Relaxed point defects in Sc2MnAl3 (R-3m)

Each is one defect in a periodic cell, named by the atoms that it adds and removes. Nearby atoms may have rearranged, and its site needn't be the most stable one. Unless it was free, the lattice is the bulk crystal's, which may come from another functional.

One Sc vacancy (Al48Mn16Sc31, net moment 1.2 μB), relaxed in r2SCAN:
95
Lattice="0 -15.4584 8.5104 5.37 -18.5644 -0.026 0 37.1289 0.0521" pbc="T T T"
Mn 2.686 4.63 0.02
Mn 2.684 23.195 0.046
Sc 2.684 -1.54 0.509
Sc 0 3.095 0.53
Sc 2.685 7.737 0.529
Sc 0 12.399 0.506
Sc 2.686 17.024 0.535
Sc 0 21.668 0.543
Sc 0 30.948 0.55
Sc 2.685 26.301 0.555
Al 4.03 -13.151 2.127
Al 4.03 -8.511 2.112
Al 2.692 -6.179 2.115
Al 1.343 -3.856 2.123
Al 4.032 -3.847 2.121
Al 0 -1.545 2.113
Al 1.342 0.772 2.114
Al 4.028 0.767 2.118
Al 2.677 3.094 2.138
Al 0 7.732 2.15
Al 1.34 10.053 2.138
Al 4.029 10.056 2.141
Al 2.678 12.385 2.141
Al 1.338 14.717 2.147
Al 4.027 14.709 2.149
Al 0 17.019 2.149
Al 1.342 19.331 2.144
Al 4.028 19.336 2.14
Al 1.34 5.413 2.153
Al 4.027 5.421 2.153
Al 2.693 21.659 2.164
Al 1.343 23.985 2.179
Al 0 26.302 2.172
Al 1.341 28.62 2.167
Sc 2.685 -10.831 3.736
Sc 0 -6.188 3.744
Sc 2.626 -1.51 3.77
Sc 0 3.02 3.79
Sc 2.685 7.733 3.762
Sc 0 12.376 3.766
Sc 2.744 17.054 3.796
Sc 0 21.654 3.792
Mn 2.688 -7.713 4.24
Mn 0 -3.15 4.275
Mn 2.729 1.581 4.263
Mn 0 6.176 4.287
Mn 2.682 10.851 4.266
Mn 0 15.474 4.291
Mn 2.641 20.145 4.289
Mn 0 24.746 4.317
Sc 2.696 -13.918 4.757
Sc 2.683 -4.608 4.763
Sc 2.674 4.646 4.783
Sc 0 9.29 4.795
Sc 2.687 13.956 4.789
Sc 0 18.572 4.802
Sc 0 27.858 4.82
Al 4.018 -20.907 6.381
Al 2.649 -18.546 6.381
Al 1.335 -16.228 6.388
Al 4.001 -16.218 6.383
Al 1.344 -11.587 6.393
Al 4.027 -11.59 6.389
Al 2.687 -9.274 6.385
Al 1.344 -6.965 6.383
Al 4.027 -6.956 6.38
Al 0 -4.652 6.41
Al 1.352 -2.343 6.407
Al 4.023 -2.308 6.395
Al 2.721 0.019 6.407
Al 1.369 2.346 6.409
Al 4.035 2.336 6.414
Al 0 4.646 6.401
Al 1.343 6.974 6.415
Al 4.026 6.978 6.419
Al 2.683 9.29 6.411
Al 1.343 11.609 6.406
Al 4.026 11.599 6.409
Al 0 13.934 6.41
Al 1.347 16.256 6.421
Al 0 23.222 6.434
Sc 0 0.015 7.892
Sc 2.68 -23.216 7.993
Sc 2.689 -13.904 7.998
Sc 0 -9.279 8.006
Sc 2.69 -4.652 8.019
Sc 2.681 4.66 8.024
Sc 0 9.287 8.033
Sc 0 18.56 8.041
Mn 2.697 -20.103 8.503
Mn 0 -15.435 8.499
Mn 0 -6.184 8.518
Mn 2.673 -1.539 8.529
Mn 0 3.106 8.518
Mn 0 12.402 8.535

One Mn vacancy (Al48Mn15Sc32, net moment 5 μB), relaxed in r2SCAN:
95
Lattice="0 -15.4584 8.5104 5.37 -18.5644 -0.026 0 37.1289 0.0521" pbc="T T T"
Mn 2.685 -4.658 0.002
Mn 2.685 4.632 0.022
Mn 2.685 13.907 0.028
Mn 2.685 23.196 0.048
Sc 2.722 -1.564 0.521
Sc 0 3.144 0.52
Sc 2.687 7.742 0.526
Sc 0 12.383 0.521
Sc 2.648 17.001 0.547
Sc 0 21.672 0.553
Sc 2.683 26.306 0.552
Sc 0 30.952 0.552
Al 4.027 -13.144 2.131
Al 4.028 -8.512 2.113
Al 2.686 -6.186 2.123
Al 1.341 -3.853 2.123
Al 4.029 -3.862 2.133
Al 0 -1.541 2.12
Al 1.339 0.766 2.11
Al 4.022 0.77 2.122
Al 2.68 3.092 2.131
Al 0 7.736 2.145
Al 1.342 10.052 2.139
Al 4.03 10.057 2.14
Al 2.684 12.379 2.149
Al 4.029 14.711 2.149
Al 1.348 19.334 2.148
Al 4.031 19.331 2.136
Al 1.343 5.42 2.157
Al 4.028 5.42 2.151
Al 1.341 14.702 2.159
Al 0 17.021 2.16
Al 2.69 21.656 2.157
Al 1.342 23.984 2.177
Al 0 26.304 2.17
Al 1.34 28.621 2.166
Sc 2.681 -10.836 3.74
Sc 0 -6.19 3.741
Sc 2.677 -1.538 3.743
Sc 0 3.075 3.753
Sc 2.689 7.729 3.766
Sc 0 12.373 3.771
Sc 2.693 17.026 3.769
Sc 0 21.65 3.795
Mn 2.684 -16.996 4.234
Mn 2.688 -7.719 4.242
Mn 0 -3.108 4.271
Mn 2.686 1.569 4.26
Mn 0 6.188 4.289
Mn 2.682 10.845 4.268
Mn 0 15.462 4.298
Mn 0 24.762 4.305
Sc 2.67 -13.924 4.771
Sc 2.685 -4.62 4.765
Sc 0 0.013 4.777
Sc 2.7 4.641 4.797
Sc 0 9.287 4.796
Sc 2.685 13.945 4.791
Sc 0 18.584 4.812
Sc 0 27.848 4.827
Al 4.027 -20.868 6.371
Al 2.68 -18.551 6.381
Al 1.338 -16.233 6.392
Al 4.021 -16.241 6.38
Al 1.341 -11.602 6.398
Al 4.026 -11.586 6.392
Al 2.683 -9.275 6.388
Al 1.344 -6.957 6.378
Al 4.026 -6.958 6.382
Al 0 -4.631 6.387
Al 1.343 -2.303 6.397
Al 4.025 -2.308 6.397
Al 2.69 0.014 6.407
Al 1.349 2.324 6.406
Al 4.032 2.332 6.418
Al 0 4.651 6.404
Al 1.344 6.978 6.418
Al 4.029 6.962 6.424
Al 2.687 9.29 6.414
Al 1.344 11.607 6.408
Al 4.026 11.608 6.404
Al 0 13.932 6.417
Al 1.345 16.256 6.423
Al 0 23.204 6.453
Sc 2.685 -23.205 7.991
Sc 2.714 -13.89 7.992
Sc 0 -9.272 8.006
Sc 2.684 -4.64 8.017
Sc 0 0.006 8.008
Sc 2.656 4.674 8.018
Sc 0 9.293 8.031
Sc 0 18.526 8.032
Mn 0 -6.166 8.509
Mn 0 3.122 8.528
Mn 0 12.4 8.537

One Al vacancy (Al47Mn16Sc32, net moment 0.8 μB), relaxed in r2SCAN:
95
Lattice="0 -15.4584 8.5104 5.37 -18.5644 -0.026 0 37.1289 0.0521" pbc="T T T"
Mn 2.703 -4.636 0.006
Mn 2.678 4.628 0.018
Mn 2.687 13.912 0.035
Mn 2.677 23.19 0.042
Sc 5.358 -15.456 0.489
Sc 2.672 -1.557 0.545
Sc 5.362 3.085 0.505
Sc 2.682 7.741 0.527
Sc 0.007 12.379 0.532
Sc 2.672 17.022 0.535
Sc 2.681 26.302 0.547
Sc 0.007 30.955 0.553
Al 4.033 -17.791 2.106
Al 4.021 -13.137 2.114
Al 5.368 -10.827 2.12
Al 4.03 -8.509 2.115
Al 2.689 -6.183 2.125
Al 1.347 -3.86 2.139
Al 4.036 -3.865 2.147
Al 0.002 -1.547 2.126
Al 5.369 -1.547 2.125
Al 1.342 0.772 2.127
Al 4.022 0.769 2.121
Al 2.683 3.102 2.141
Al 1.335 5.422 2.149
Al 4.023 5.422 2.149
Al 5.365 7.739 2.141
Al 1.342 10.053 2.142
Al 4.029 10.055 2.141
Al 1.341 19.334 2.15
Al 2.691 12.379 2.155
Al 1.352 14.704 2.172
Al 4.034 14.704 2.162
Al 2.688 21.666 2.17
Al 1.331 23.988 2.165
Al 1.341 28.621 2.166
Sc 2.681 -10.816 3.728
Sc 0.01 3.098 3.737
Sc 0.003 -6.192 3.75
Sc 2.697 -1.551 3.752
Sc 2.68 7.732 3.762
Sc 0.003 12.373 3.781
Sc 2.698 17.037 3.782
Sc 0.016 21.651 3.79
Mn 2.697 -16.991 4.25
Mn 2.685 -7.717 4.245
Mn 5.35 -12.4 4.262
Mn 0.005 -3.093 4.276
Mn 2.671 1.561 4.259
Mn 5.367 6.188 4.283
Mn 2.684 10.845 4.272
Mn 0.007 15.473 4.304
Sc 2.65 -13.847 4.736
Sc 5.368 -9.276 4.77
Sc 2.688 -4.629 4.771
Sc 0.04 -0.046 4.762
Sc 5.369 0.007 4.774
Sc 2.673 4.638 4.78
Sc 5.365 9.289 4.795
Sc 2.69 13.944 4.796
Al 4.035 -20.867 6.382
Al 2.736 -18.507 6.391
Al 1.396 -16.224 6.388
Al 5.31 -13.961 6.355
Al 1.332 -11.58 6.387
Al 4.02 -11.586 6.387
Al 2.685 -9.27 6.39
Al 1.344 -6.956 6.384
Al 4.027 -6.952 6.384
Al 0.001 -4.632 6.392
Al 1.356 -2.316 6.407
Al 4.038 -2.301 6.409
Al 2.692 0.007 6.402
Al 1.301 2.311 6.382
Al 4.028 2.325 6.397
Al 5.364 4.651 6.4
Al 1.329 6.944 6.415
Al 4.015 6.969 6.412
Al 2.675 9.283 6.41
Al 1.343 11.607 6.409
Al 4.025 11.604 6.409
Al 0.012 13.94 6.419
Al 1.361 16.286 6.431
Sc 5.366 -27.837 7.975
Sc 2.688 -23.201 7.992
Sc 2.65 -13.86 8.017
Sc 5.364 -9.278 8.003
Sc 2.693 -4.635 8.018
Sc 0.038 -0.047 8.04
Sc 2.682 4.647 8.033
Sc 0.017 18.582 8.04
Mn 5.347 -15.461 8.474
Mn 0.016 -15.44 8.497
Mn 0 -6.164 8.512
Mn 0 12.405 8.538
